Relaxed point defects in Ti5MoN6 (C2/m)

Each is one defect in a periodic cell, named by the atoms that it adds and removes. Nearby atoms may have rearranged, and its site needn't be the most stable one. Unless it was free, the lattice is the bulk crystal's, which may come from another functional.

Au in place of one Ti atom (AuMo8N48Ti39), relaxed in r2SCAN:
96
Lattice="-3.4411 0 9.7811 10.4048 0 0.0003 -5.2024 9.0152 -0.0002" pbc="T T T"
Ti 2.556 1.448 0.008
Ti -2.647 7.568 0.008
Ti -2.555 4.49 0.067
Ti 2.649 4.529 0.067
Au -0.028 0 0.268
N -1.739 2.922 1.15
N 3.463 6.097 1.15
N 3.528 0.001 1.158
N 6.058 1.518 1.217
N 3.474 2.963 1.202
N 0.897 4.541 1.216
N 6.101 4.477 1.215
N -1.728 6.055 1.202
N 0.856 7.5 1.217
N 8.482 0.002 1.294
N 0.965 1.711 1.321
N -4.237 7.307 1.322
Ti 4.299 1.474 2.419
Ti -0.869 1.566 2.444
Ti 7.004 2.971 2.433
Ti 1.802 6.047 2.432
Ti -0.903 7.543 2.419
Ti 4.333 7.453 2.443
Mo 1.882 0.002 2.52
Ti 1.808 3.105 2.462
Mo -0.914 4.471 2.459
Mo 4.291 4.546 2.456
Ti -3.395 5.912 2.463
Mo 6.862 0.001 2.617
N -0.002 0.002 3.652
N 5.082 0.001 3.713
N 2.629 1.62 3.706
N 7.875 1.562 3.698
N 0.054 2.973 3.707
N 5.232 2.978 3.668
N -2.639 4.468 3.736
N 2.565 4.55 3.735
N 0.03 6.039 3.668
N 5.255 6.046 3.707
N -2.573 7.399 3.705
N 2.673 7.456 3.698
Ti 3.446 0.001 4.806
Ti 8.662 0.002 4.833
Ti 6.108 1.452 4.82
Ti 0.905 7.566 4.82
Ti 0.86 1.461 4.913
Ti 3.502 3.048 4.896
Ti -1.711 3.053 4.906
Ti -4.269 4.508 4.942
Ti 0.935 4.51 4.943
Ti -1.7 5.97 4.894
Ti 3.49 5.965 4.91
Ti -4.342 7.558 4.913
N 1.848 0.002 6.024
N 6.956 0.002 6.1
N -0.874 1.522 6.099
N 4.326 1.548 6.089
N -3.49 2.936 6.083
N 1.734 2.955 6.118
N -0.786 4.483 6.054
N 4.418 4.534 6.054
N -3.468 6.062 6.117
N 1.711 6.082 6.084
N -6.077 7.496 6.1
N -0.876 7.47 6.089
Mo 0.141 0.001 7.303
Ti -2.599 1.507 7.332
Ti 2.602 1.458 7.317
Ti 5.165 3.063 7.311
Mo -2.547 4.478 7.3
Mo 2.658 4.541 7.297
Ti -0.039 5.955 7.311
Ti 2.603 7.509 7.332
Ti -2.601 7.561 7.316
Mo 5.168 0.003 7.395
Ti -0.026 3.019 7.357
Ti -5.227 5.999 7.356
N -1.65 0.002 8.472
N 6.088 1.657 8.459
N 0.884 7.361 8.458
N 3.391 0.002 8.58
N 0.905 1.563 8.586
N -1.684 2.967 8.607
N 3.504 2.972 8.572
N -4.342 4.521 8.559
N 0.862 4.497 8.558
N -1.698 6.047 8.572
N 3.517 6.051 8.607
N -4.298 7.455 8.586
Ti 4.413 1.428 9.673
Ti -0.789 7.592 9.673
Ti 1.736 0.001 9.758
Ti 1.761 3.037 9.78
Ti -3.44 3.053 9.76
Ti -3.438 5.981 9.777
Ti 1.759 5.965 9.764

Au in place of one Mo atom (AuMo7N48Ti40), relaxed in r2SCAN:
96
Lattice="-3.4411 0 9.7811 10.4048 0 0.0003 -5.2024 9.0152 -0.0002" pbc="T T T"
Ti 7.78 1.418 0.006
Ti -0.045 3.052 0.032
Ti -2.576 4.496 0.034
Ti 2.683 4.498 0.022
Ti -0.027 5.951 0.041
Ti 2.58 7.56 0.012
N 0.976 4.498 1.107
N -1.796 6.104 1.114
N 3.499 0.003 1.204
N 0.871 1.516 1.216
N 6.043 1.527 1.189
N -1.781 2.929 1.155
N 3.457 2.942 1.169
N 6.068 4.511 1.229
N 3.46 6.065 1.199
N -4.346 7.483 1.179
N 0.86 7.497 1.216
N 3.545 9.008 1.164
Mo 7.029 0.034 2.441
Ti -0.911 1.495 2.404
Ti 4.331 1.524 2.426
Ti 1.776 3.036 2.432
Ti 6.966 3.002 2.411
Ti -3.416 6.042 2.411
Ti 1.758 5.985 2.446
Ti -0.909 7.514 2.423
Ti 4.335 7.547 2.42
Mo 4.237 4.491 2.481
Mo -3.454 8.957 2.515
Au -0.781 4.593 2.792
N 5.2 0.024 3.669
N 2.646 1.542 3.675
N 7.836 1.583 3.716
N 0.098 2.794 3.721
N 5.227 2.971 3.687
N -2.798 4.494 3.737
N 2.527 4.513 3.727
N 5.22 6.04 3.662
N 0.146 6.245 3.744
N -2.526 7.419 3.72
N 2.644 7.473 3.683
N -5.254 9.005 3.69
Ti 8.671 0.016 4.846
Ti -4.284 7.531 4.817
Ti -1.738 9 4.846
Ti 0.916 1.432 4.862
Ti 6.063 1.488 4.908
Ti 3.479 3.045 4.861
Ti 3.488 5.984 4.865
Ti 0.869 7.592 4.949
Ti -1.743 3.026 4.951
Ti -4.337 4.513 4.979
Ti 0.977 4.499 4.993
Ti -1.767 5.97 4.995
N 7.033 0.032 6.071
N -0.858 1.528 6.115
N 4.32 1.537 6.075
N 1.736 2.9 6.086
N -3.487 2.966 6.113
N -0.74 4.497 6.051
N 4.364 4.51 6.109
N -3.513 6.065 6.09
N 1.741 6.101 6.111
N -6.069 7.479 6.074
N -0.865 7.492 6.123
N -3.425 8.98 6.11
Mo -2.509 4.529 7.236
Mo 5.29 0.034 7.335
Ti -2.611 1.497 7.329
Ti 2.648 1.491 7.335
Ti 0.039 3.038 7.344
Mo 2.579 4.49 7.296
Ti 0.007 5.97 7.348
Ti -2.617 7.476 7.336
Ti 2.635 7.572 7.338
Ti 5.186 2.986 7.36
Ti -5.175 6.046 7.361
Mo -5.21 8.983 7.402
N -4.316 4.511 8.532
N -1.752 8.99 8.541
N -1.802 0.034 8.575
N 0.921 1.55 8.562
N 6.112 1.58 8.6
N -1.688 2.989 8.562
N 3.515 2.968 8.585
N 0.867 4.512 8.579
N -1.683 6.033 8.587
N 3.505 6.04 8.556
N -4.265 7.443 8.595
N 0.91 7.46 8.57
Ti 6.937 0.015 9.74
Ti -0.835 1.455 9.734
Ti 1.789 3.044 9.75
Ti -6.02 7.594 9.691
Ti -3.473 9.002 9.732
Ti 1.798 5.97 9.76

Au in place of one N atom (AuMo8N47Ti40), relaxed in r2SCAN:
96
Lattice="-3.4411 0 9.7811 10.4048 0 0.0003 -5.2024 9.0152 -0.0002" pbc="T T T"
Ti 5.209 3.05 0.022
Ti 0.061 9.012 0.046
Ti 2.647 4.502 0.071
Ti 5.164 5.939 0.066
N 8.713 0.003 1.183
Au 0.848 1.525 1.196
N 6.041 1.562 1.189
N 3.456 2.928 1.189
N -1.758 3.009 1.208
N 0.878 4.534 1.212
N 6.125 4.502 1.212
N -1.744 6.041 1.203
N 3.429 6.092 1.191
N -4.344 7.46 1.22
N 0.861 7.475 1.212
N -1.684 8.993 1.191
Mo 6.935 0.054 2.433
Ti 4.316 1.473 2.439
Ti 6.918 2.972 2.436
Mo 4.326 4.537 2.39
Ti 1.768 6.014 2.429
Ti 4.313 7.523 2.437
Ti -3.431 5.993 2.461
Ti -0.886 7.485 2.454
Ti -1.118 1.48 2.582
Ti 1.902 3.208 2.59
Mo -0.883 4.528 2.566
Mo -3.321 8.83 2.64
N 5.168 0.002 3.693
N 2.645 1.569 3.693
N 0.047 2.947 3.691
N 5.207 2.981 3.687
N -2.681 4.477 3.705
N 5.224 6.044 3.689
N 0.072 6.072 3.703
N 2.632 7.502 3.702
N -5.244 9.005 3.68
N 7.757 1.549 3.777
N 2.617 4.592 3.755
N -2.514 7.344 3.767
Ti 0.885 1.457 4.848
Ti -1.752 9.004 4.843
Ti 6.094 1.467 4.892
Ti -1.696 3.064 4.882
Ti 3.475 3.054 4.941
Ti -4.286 4.51 4.931
Ti 0.853 4.501 4.889
Ti -1.685 5.936 4.852
Ti 3.458 5.973 4.927
Ti -4.297 7.538 4.866
Ti 0.878 7.553 4.871
Ti -6.893 9.011 4.95
N 1.798 0.01 6.084
N 4.345 1.52 6.112
N -0.873 1.558 6.076
N -3.48 2.945 6.095
N 1.739 2.976 6.088
N -0.838 4.5 6.121
N 4.424 4.522 6.075
N 1.72 6.035 6.087
N -3.472 6.064 6.105
N -6.072 7.483 6.106
N -0.862 7.472 6.104
N 1.777 9 6.093
Mo 0.021 0.025 7.328
Ti -2.586 1.486 7.329
Ti 2.615 1.494 7.327
Ti 0.037 2.982 7.305
Ti 5.224 3.063 7.336
Mo 2.685 4.517 7.344
Ti -5.211 6.014 7.33
Ti 0.038 5.984 7.337
Ti -2.583 7.531 7.315
Ti 2.568 7.493 7.329
Mo -2.658 4.5 7.351
Mo 0.048 8.997 7.397
N 1.026 1.552 8.539
N -4.456 4.609 8.535
N 0.884 7.338 8.539
N 6.111 1.592 8.569
N -1.667 2.98 8.565
N 3.524 2.954 8.582
N 0.866 4.482 8.569
N -1.696 6.027 8.564
N 3.497 6.082 8.595
N -4.288 7.49 8.568
N -6.979 9.012 8.561
N -1.755 9.005 8.567
Ti -0.612 1.429 9.566
Ti -3.484 3.257 9.563
Ti 1.599 8.844 9.555
Ti -3.439 5.983 9.741
Ti -0.834 7.529 9.723
Ti 4.368 1.465 9.767
Ti 4.333 4.523 9.771
Ti -6.054 7.574 9.753

Ir in place of one Ti atom (IrMo8N48Ti39), relaxed in r2SCAN:
96
Lattice="-3.4411 0 9.7811 10.4048 0 0.0003 -5.2024 9.0152 -0.0002" pbc="T T T"
Ir 0.013 3.048 0.015
Ti 5.197 3.041 0.013
Ti 5.203 5.983 0.007
Ti 7.762 1.439 0.059
Ti 2.644 4.495 0.082
Ti 2.569 7.572 0.06
N 8.769 0.019 1.168
N 0.888 1.513 1.208
N 6.033 1.535 1.222
N 3.442 2.916 1.152
N -1.739 3.019 1.246
N 6.111 4.513 1.207
N -1.737 6.016 1.188
N 3.458 6.076 1.204
N -4.335 7.479 1.204
N 0.835 7.458 1.203
N -1.726 8.997 1.228
N 0.882 4.522 1.28
Ti -0.856 1.488 2.426
Ti 4.308 1.522 2.42
Ti 1.821 3.023 2.449
Mo 4.28 4.482 2.398
Ti -3.41 6.024 2.433
Ti -0.859 7.497 2.442
Ti 4.333 7.569 2.425
Mo 1.823 9.014 2.396
Ti 6.887 3.01 2.465
Ti 1.797 6.083 2.487
Mo -0.911 4.558 2.621
Mo -3.482 8.947 2.557
N -0.071 0.012 3.701
N 5.214 0.016 3.668
N 2.645 1.547 3.686
N 7.828 1.558 3.688
N 0.041 2.947 3.669
N 5.227 2.975 3.702
N -2.703 4.494 3.707
N 2.55 4.522 3.699
N 5.215 6.038 3.66
N 0.075 6.105 3.707
N -2.52 7.438 3.706
N 2.638 7.473 3.711
Ti 0.906 1.465 4.822
Ti 0.824 4.516 4.844
Ti -4.274 7.57 4.811
Ti 3.465 0.006 4.867
Ti -1.716 3.048 4.885
Ti 3.483 3.06 4.903
Ti -4.258 4.519 4.944
Ti -1.719 5.922 4.895
Ti 3.487 5.948 4.897
Ti 3.47 8.996 4.871
Ti 6.055 1.465 4.951
Ti 0.839 7.562 4.965
N 1.752 0.017 6.117
N 7.034 0.011 6.071
N -0.858 1.547 6.096
N 4.328 1.524 6.102
N -3.475 2.948 6.109
N 1.743 2.977 6.083
N -0.735 4.491 6.084
N 4.427 4.526 6.078
N 1.754 6.035 6.126
N -3.511 6.109 6.076
N -6.073 7.49 6.08
N -0.908 7.459 6.078
Mo -2.529 4.56 7.174
Ti -2.584 1.484 7.338
Ti 0.087 3 7.321
Ti 5.148 3.035 7.329
Ti -5.229 6.076 7.296
Ti -2.574 7.491 7.339
Ti 2.623 7.568 7.348
Mo 0.069 8.94 7.262
Mo -0.039 0.002 7.415
Ti 2.653 1.517 7.357
Mo 2.707 4.484 7.38
Ti -0.023 6.024 7.361
N -1.699 3.016 8.538
N -4.315 4.505 8.518
N -1.807 0.015 8.604
N 0.943 1.549 8.567
N 6.087 1.543 8.579
N 3.518 2.918 8.628
N 0.868 4.509 8.575
N -1.694 6.016 8.599
N 3.511 6.079 8.581
N -4.269 7.444 8.581
N 0.903 7.46 8.592
N -1.713 8.996 8.555
Ti -0.8 1.433 9.708
Ti 4.324 4.495 9.706
Ti -6.01 7.571 9.722
Ti 1.751 0.005 9.764
Ti 6.951 0.006 9.757
Ti -3.435 5.903 9.774

Ir in place of one Mo atom (IrMo7N48Ti40), relaxed in r2SCAN:
96
Lattice="-3.4411 0 9.7811 10.4048 0 0.0003 -5.2024 9.0152 -0.0002" pbc="T T T"
Ti 5.245 0.025 0.046
Ti 7.781 1.437 0.041
Ti 2.605 1.454 0.033
Ti -0.033 3.023 0.01
Ti 2.661 4.509 0.005
Ti -0.032 5.995 0.01
Ti -2.621 7.581 0.036
Ti 2.603 7.563 0.036
Ti -5.16 8.993 0.046
N 8.731 0.004 1.214
N 0.85 1.574 1.212
N 6.038 1.583 1.156
N 3.453 2.944 1.188
N -1.741 3.013 1.233
N 0.931 4.509 1.173
N 6.068 4.509 1.236
N -1.741 6.006 1.233
N 3.453 6.074 1.19
N -4.365 7.435 1.155
N 0.85 7.444 1.212
N -1.677 9.013 1.215
Mo 6.907 0.029 2.383
Ti 4.411 1.493 2.446
Ti 6.916 2.963 2.429
Ir -0.784 4.509 2.426
Mo 4.211 4.509 2.446
Ti -3.489 6.055 2.429
Ti 4.411 7.527 2.446
Mo -3.502 8.989 2.387
Ti -0.854 1.459 2.461
Ti 1.789 3.047 2.47
Ti 1.787 5.972 2.471
Ti -0.855 7.558 2.461
N -2.542 4.509 3.644
N -0.023 0.004 3.707
N 5.182 -0.001 3.705
N 2.62 1.518 3.665
N 7.834 1.534 3.696
N 0.021 2.977 3.676
N 5.243 2.999 3.681
N 2.522 4.51 3.737
N 0.021 6.042 3.677
N 5.243 6.018 3.68
N -2.57 7.484 3.696
N 2.62 7.5 3.665
Ti 3.517 3.061 4.825
Ti 3.518 5.958 4.825
Ti 3.506 0.009 4.934
Ti 0.894 1.434 4.933
Ti 6.073 1.448 4.92
Ti -4.299 4.509 4.927
Ti 0.884 4.509 4.912
Ti -4.33 7.57 4.914
Ti 0.892 7.585 4.935
Ti -6.898 9.009 4.934
Ti -1.752 3.039 4.969
Ti -1.752 5.978 4.969
N 1.817 0.01 6.107
N -0.865 1.56 6.101
N 4.319 1.586 6.057
N -3.5 2.948 6.093
N 1.732 2.956 6.091
N -0.761 4.509 6.071
N 4.364 4.509 6.12
N -3.501 6.07 6.092
N 1.732 6.062 6.092
N -6.085 7.432 6.056
N -0.866 7.459 6.101
N 1.82 9.008 6.106
Mo -2.539 4.51 7.227
Mo 5.209 0.025 7.275
Ti -2.607 1.509 7.328
Ti 0.016 3.031 7.347
Ti 5.216 2.99 7.34
Ti -5.188 6.027 7.341
Ti 0.015 5.988 7.347
Ti -2.607 7.507 7.328
Mo -5.2 8.994 7.278
Ti 2.676 1.511 7.352
Mo 2.557 4.508 7.383
Ti 2.677 7.509 7.353
N -1.741 0.012 8.578
N 0.901 1.523 8.56
N 6.109 1.53 8.6
N -1.707 2.979 8.578
N 3.535 2.956 8.579
N -4.312 4.509 8.555
N 0.814 4.509 8.596
N -1.707 6.039 8.578
N 3.534 6.062 8.577
N -4.296 7.488 8.599
N 0.901 7.495 8.56
N -1.738 9.007 8.576
Ti 1.802 3.056 9.723
Ti 4.316 4.509 9.715
Ti 1.802 5.962 9.723

Ir in place of one N atom (IrMo8N47Ti40), relaxed in r2SCAN:
96
Lattice="-3.4411 0 9.7811 10.4048 0 0.0003 -5.2024 9.0152 -0.0002" pbc="T T T"
Ti 5.213 3.052 0.037
Ti -2.623 7.576 0.006
Ti 0.044 9.012 0.049
Ti -2.567 4.519 0.064
Ti 2.639 4.513 0.054
Ti 5.173 5.946 0.075
Ir 0.86 1.495 1.241
N 6.046 1.565 1.2
N -1.79 2.972 1.189
N 3.472 2.958 1.198
N 6.142 4.505 1.201
N 0.885 4.562 1.205
N -1.748 6.079 1.195
N 3.423 6.092 1.19
N -4.342 7.449 1.224
N 0.849 7.466 1.193
N -1.668 9.004 1.184
N 3.469 9.004 1.193
Mo 6.886 0.017 2.44
Ti 4.3 1.469 2.45
Ti 6.922 3.013 2.447
Mo 4.358 4.547 2.386
Ti 1.758 6.047 2.431
Ti 4.324 7.517 2.441
Ti -1.058 1.517 2.528
Ti 1.828 3.191 2.545
Mo -0.928 4.513 2.476
Ti -3.443 5.967 2.467
Ti -0.873 7.501 2.451
Mo -3.305 8.842 2.598
N 7.775 1.542 3.739
N 2.647 1.573 3.706
N 0.032 3.005 3.724
N 5.208 2.977 3.687
N -2.667 4.478 3.722
N 2.614 4.572 3.725
N 0.057 6.028 3.696
N 5.232 6.051 3.702
N 2.641 7.499 3.702
N -5.235 8.999 3.691
N -0.057 9.011 3.706
N -2.527 7.349 3.76
Ti 0.884 1.449 4.854
Ti 6.098 1.455 4.87
Ti -1.694 3.052 4.891
Ti -4.291 4.505 4.925
Ti -1.691 5.959 4.851
Ti 3.465 5.964 4.935
Ti -4.314 7.535 4.907
Ti 0.894 7.559 4.855
Ti -6.884 9.008 4.94
Ti -1.74 9.004 4.859
Ti 3.479 3.043 4.963
Ti 0.927 4.506 4.978
N 4.342 1.521 6.113
N -0.878 1.563 6.074
N -3.483 2.946 6.087
N 1.729 2.932 6.087
N -0.834 4.503 6.116
N 4.428 4.52 6.079
N -3.472 6.061 6.11
N 1.712 6.076 6.077
N -6.074 7.471 6.107
N -0.862 7.465 6.101
N -3.385 9.014 6.073
N 1.774 9.007 6.094
Mo 0.035 0.017 7.284
Ti -2.585 1.49 7.324
Ti 2.591 1.483 7.324
Ti 0.039 2.987 7.311
Ti 5.223 3.057 7.33
Mo 2.636 4.514 7.269
Ti -5.2 5.991 7.344
Ti 0.045 6.003 7.342
Ti -2.581 7.531 7.325
Ti 2.575 7.482 7.319
Mo -2.657 4.509 7.355
Mo 0.023 8.996 7.4
N 6.1 1.588 8.54
N -1.661 2.993 8.538
N -6.957 8.996 8.53
N 3.429 0.002 8.578
N 0.987 1.547 8.56
N 3.509 2.982 8.563
N 0.873 4.487 8.569
N -4.433 4.571 8.575
N -1.69 6.031 8.559
N 3.496 6.049 8.583
N 0.904 7.367 8.556
N -4.299 7.489 8.564
Ti -0.691 1.468 9.608
Ti -3.437 3.176 9.597
Ti 1.628 8.902 9.592
Ti 4.384 1.465 9.749
Ti -3.428 5.985 9.739
Ti -0.832 7.541 9.714
